Relaxed surfaces of SbAs2Al3 (Imm2)

Miller indices refer to the conventional cell with roughly a = 12.3 Å, b = 4.1 Å, c = 5.8 Å. A slab's termination, or an adsorbate's site, needn't be the most stable one. Unless it was free, the lattice is the bulk crystal's, which may come from another functional.

A (100) slab (9 Al, 6 As and 3 Sb atoms), relaxed in r2SCAN+rVV10 with the first 6 atoms held:
18
Lattice="4.1207 0 0 0 5.8212 0 0 0 30.7469" pbc="T T F"
Al 0 1.284 13.325
Sb 2.06 2.902 13.325
As 0 5.795 15.411
Al 2.06 4.416 15.5
Al 0 1.505 17.333
As 2.06 2.884 17.422
Sb 0 0.198 6.84
Al 2.06 4.683 7.669
Al 0 1.473 9.199
As 2.06 2.869 9.263
As 0 0.001 11.208
Al 2.06 4.429 11.178
Sb 0 0.01 19.519
Al 2.06 4.197 19.502
As 2.06 2.869 21.603
Al 0 1.482 21.757
Al 2.06 4.821 23.061
As 0 0.101 23.784

A (010) slab (15 Al, 10 As and 5 Sb atoms), relaxed in r2SCAN+rVV10:
30
Lattice="5.8212 0 0 0 12.3691 0 0 0 22.5214" pbc="T T F"
Sb 5.76 0 6.749
As 5.724 4.106 7.003
As 5.724 8.263 7.003
Al 1.168 2.158 7.648
Al 0.984 6.185 7.603
Al 1.168 10.211 7.648
Al 4.372 0 9.047
As 3.023 2.068 9.218
Al 4.549 4.008 9.162
Sb 3.038 6.185 9.185
Al 4.549 8.361 9.162
As 3.023 10.301 9.218
Sb 0.047 0 11.261
Al 1.628 2.146 11.261
As 0.072 4.079 11.261
Al 1.376 6.185 11.261
As 0.072 8.29 11.261
Al 1.628 10.223 11.261
As 3.023 2.068 13.303
Sb 3.038 6.185 13.336
As 3.023 10.301 13.303
Al 4.549 4.008 13.359
Al 4.549 8.361 13.359
Al 4.372 0 13.475
Al 1.168 2.158 14.874
Al 0.984 6.185 14.918
Al 1.168 10.211 14.874
As 5.724 4.106 15.518
As 5.724 8.263 15.518
Sb 5.76 0 15.773

A (312) slab (15 Al, 10 As and 5 Sb atoms), relaxed in r2SCAN+rVV10 with the first 6 atoms held:
30
Lattice="7.139 0 0 -0.0052 10.09 0 0 0 22.7319" pbc="T T F"
As 3.561 0.017 11.349
Al 6.018 5.987 11.259
Al 3.451 2.495 11.359
Sb 5.953 3.37 11.374
As 1.221 6.744 11.374
Al 1.266 9.222 11.473
Sb 1.397 6.511 6.894
As 3.753 0.006 7.102
As 5.977 3.34 7.063
Al 1.656 9.018 7.617
Al 6.183 5.65 7.734
Al 3.919 2.321 7.831
Al 0.007 2.641 9.115
Al 4.63 9.265 9.243
Sb 0.005 0.008 9.303
As 2.349 3.414 9.338
Al 2.397 5.897 9.319
As 4.712 6.782 9.305
As 0.002 0.013 13.432
As 2.349 3.377 13.403
Sb 4.716 6.794 13.417
Al 4.745 9.432 13.447
Al 2.243 5.855 13.455
Al 0.051 2.49 13.599
Al 3.936 2.425 14.984
Al 6.368 5.57 15.02
Al 1.44 8.934 14.991
As 1.322 6.59 15.62
As 6.104 3.259 15.674
Sb 3.684 10.052 15.839

A (411) slab (15 Al, 10 As and 5 Sb atoms), relaxed in r2SCAN+rVV10 with the first 12 atoms held:
30
Lattice="7.1321 0 0 1.1957 9.1376 0 0 0 25.3994" pbc="T T F"
Al 4.614 7.826 10.669
As 1.164 4.495 10.897
Al 5.98 3.783 11.43
As 2.349 0.658 11.693
Al 0.033 0.066 12.357
Sb 4.744 5.9 12.44
Al 2.233 5.35 12.945
As 5.915 2.019 13.173
Al 3.599 1.307 13.707
As 1.164 7.319 13.969
Al 5.98 6.728 14.634
Sb 2.363 3.424 14.716
As 7.304 5.033 7.245
Sb 1.097 2.508 7.505
Al 5.164 5.183 8.383
As 3.65 7.064 8.523
Al 6.26 1.457 8.824
Al 1.419 6.148 9.071
As 4.603 3.073 9.491
Al 2.243 2.511 10.005
Sb 7.207 8.309 10.088
Al 6.996 2.616 15.262
As 4.739 8.726 15.539
As 6.008 4.759 16.104
Al 2.41 7.897 16.097
Al 1.115 4.86 16.816
Al 4.646 1.305 17.021
Al 3.879 3.926 17.006
Sb 7.233 0.946 17.348
As 2.763 6.031 17.941
